Relaxed structures from a DFT study of gaseous CF3; name: trifluoromethyl radical

They can include metastable forms and fragments. An ion may have rearranged or come apart. Learned potentials proposed many of the starting structures.

The cation of CF3 (1 C and 3 F atoms, charge +1, singlet), relaxed in ωB97X-D3(BJ):
4
pbc="F F F"
C 0 0 0
F 0.238 0.257 1.184
F 0.915 0.011 -0.83
F -1.153 -0.268 -0.354

The anion of CF3 (1 C and 3 F atoms, charge -1, singlet), relaxed in ωB97X-D3(BJ):
4
pbc="F F F"
C -0.098 -0.492 -0.015
F -0.952 0.336 0.777
F -0.126 0.235 -1.245
F 1.176 -0.079 0.484
